Relaxed surfaces of CuAu8 (I4/mmm)

Miller indices refer to the conventional cell with roughly a = 8.7 Å, c = 4.1 Å. A slab's termination, or an adsorbate's site, needn't be the most stable one. Unless it was free, the lattice is the bulk crystal's, which may come from another functional.

A (301) slab (40 Au and 5 Cu atoms), relaxed in r2SCAN:
45
Lattice="8.6371 0 0 4.2876 7.4977 0 0 0 23.7022" pbc="T T F"
Au 8.647 1.626 7.111
Au 5.678 1.651 7.073
Au 4.252 4.109 7.073
Au 10.063 4.116 7.102
Au 7.167 4.158 7.105
Au 5.704 6.699 7.111
Au 8.569 6.692 7.102
Au 11.493 6.667 7.098
Cu 2.866 1.662 7.309
Au 2.823 0.003 9.472
Au 1.403 2.449 9.472
Au 4.291 2.489 9.487
Au 7.202 2.463 9.496
Au 5.713 5.029 9.496
Au 8.63 5.006 9.546
Au 11.488 5.045 9.514
Au 10.083 7.468 9.514
Cu 12.917 7.493 9.463
Au 1.431 0.83 11.822
Au 7.208 0.793 11.8
Au 4.267 5.864 11.8
Au 4.353 0.799 11.851
Au 2.855 3.382 11.851
Au 5.777 3.351 11.881
Au 8.637 3.388 11.902
Au 7.229 5.815 11.902
Cu 10.066 5.84 11.851
Au 2.917 1.692 14.215
Au 5.804 1.732 14.231
Au 8.643 1.719 14.206
Au 4.385 4.179 14.231
Cu 7.215 4.186 14.239
Au 10.05 4.211 14.188
Au 5.783 6.65 14.206
Au 8.644 6.634 14.188
Au 11.503 6.673 14.157
Cu 4.342 2.519 16.393
Au 0.041 0.024 16.597
Au 2.956 0.072 16.629
Au 5.782 0.065 16.6
Au 1.53 2.53 16.629
Au 7.198 2.556 16.591
Au 2.927 4.987 16.6
Au 5.792 4.98 16.591
Au 8.64 5.012 16.604

A (110) slab (24 Au and 3 Cu atoms), relaxed in r2SCAN:
27
Lattice="4.057 0 0 2.0285 6.1292 0 0 0 30.5088" pbc="T T F"
Au 2.028 0 7.12
Au 4.057 2.004 7.137
Au 2.028 4.125 7.137
Cu 0 0 9.074
Au 2.028 1.984 9.114
Au 4.057 4.145 9.114
Au 2.028 0 11.094
Au 4.057 2.01 11.13
Au 2.028 4.119 11.13
Au 2.028 2.019 13.235
Au 4.057 4.11 13.235
Au 0 0 13.267
Cu 2.028 0 15.254
Au 4.057 1.981 15.254
Au 2.028 4.149 15.254
Au 0 0 17.242
Au 2.028 2.019 17.274
Au 4.057 4.11 17.274
Au 2.028 0 19.414
Au 4.057 2.01 19.378
Au 2.028 4.119 19.378
Cu 0 0 21.435
Au 2.028 1.984 21.395
Au 4.057 4.145 21.395
Au 2.028 0 23.389
Au 4.057 2.004 23.372
Au 2.028 4.125 23.372

A (411) slab (48 Au and 6 Cu atoms), relaxed in r2SCAN:
54
Lattice="8.6371 0 0 1.491 9.4535 0 0 0 24.7802" pbc="T T F"
Au 1.411 2.116 7.351
Au 7.181 2.131 7.378
Au 4.373 2.171 7.397
Au 7.273 9.249 7.634
Au 4.349 9.265 7.64
Cu 1.492 9.339 7.906
Au 2.883 7.023 8.219
Au 5.808 6.967 8.25
Au 8.72 7.015 8.251
Au 1.472 4.634 8.771
Au 4.365 4.628 8.803
Au 7.225 4.605 8.818
Cu 5.778 2.298 9.681
Au 8.616 2.275 9.719
Au 2.926 2.403 9.744
Au 2.938 9.252 10.191
Au 5.831 9.314 10.191
Au 8.667 9.295 10.165
Au 1.505 6.736 10.793
Au 4.353 6.747 10.787
Au 7.256 6.788 10.824
Au 5.751 4.385 11.397
Cu 2.924 4.416 11.549
Au 8.732 4.456 11.521
Au 1.499 2.021 12.142
Au 4.363 2.024 12.081
Au 7.197 2.003 12.103
Au 1.483 8.938 12.638
Au 7.256 8.936 12.7
Au 4.422 8.956 12.677
Cu 8.696 6.543 13.231
Au 2.887 6.503 13.259
Au 5.868 6.574 13.384
Au 1.477 4.223 13.987
Au 4.363 4.171 13.956
Au 7.266 4.213 13.993
Au 5.789 1.646 14.589
Au 2.952 1.664 14.616
Au 8.681 1.707 14.589
Au 8.693 8.556 15.036
Au 3.003 8.684 15.061
Cu 5.841 8.661 15.099
Au 1.51 6.326 16.009
Au 7.254 6.332 15.977
Au 4.394 6.354 15.962
Au 2.899 3.944 16.53
Au 5.811 3.992 16.53
Au 8.736 3.936 16.561
Cu 1.49 1.621 16.874
Au 4.346 1.71 17.146
Au 7.27 1.694 17.14
Au 1.571 8.843 17.429
Au 4.438 8.828 17.403
Au 7.246 8.789 17.384

A (211) slab (32 Au and 4 Cu atoms), relaxed in r2SCAN:
36
Lattice="6.4561 0 0 -1.912 8.4228 0 0 0 24.5475" pbc="T T F"
Au 1.81 4.92 7.234
Au 2.529 2.087 7.298
Au 1.23 7.634 7.275
Au -0.017 3.001 7.937
Au 0.675 0.156 8.075
Cu -0.505 5.804 8.244
Au 4.015 3.943 8.781
Au 3.411 6.684 8.823
Au 4.624 1.05 8.895
Au 1.391 4.748 10.006
Au 0.686 7.563 10.023
Au 1.994 1.91 10.061
Au -0.609 2.791 10.813
Au -1.272 5.663 10.801
Cu -1.903 8.417 10.818
Au 4.037 0.911 11.806
Au 3.335 3.683 11.824
Au 2.692 6.547 11.787
Au 1.145 1.73 12.741
Au -0.065 7.382 12.723
Au 0.578 4.518 12.76
Cu 5.172 2.648 13.729
Au 4.542 5.402 13.747
Au 3.878 8.274 13.735
Au 3.188 0.732 14.486
Au 2.583 3.502 14.524
Au 1.878 6.317 14.541
Au 0.558 1.592 15.652
Au -0.142 4.381 15.725
Au -0.746 7.122 15.766
Cu 3.775 5.261 16.303
Au 4.507 2.486 16.473
Au 3.287 8.064 16.611
Au 2.653 0.555 17.249
Au 2.039 3.43 17.273
Au 1.459 6.144 17.313
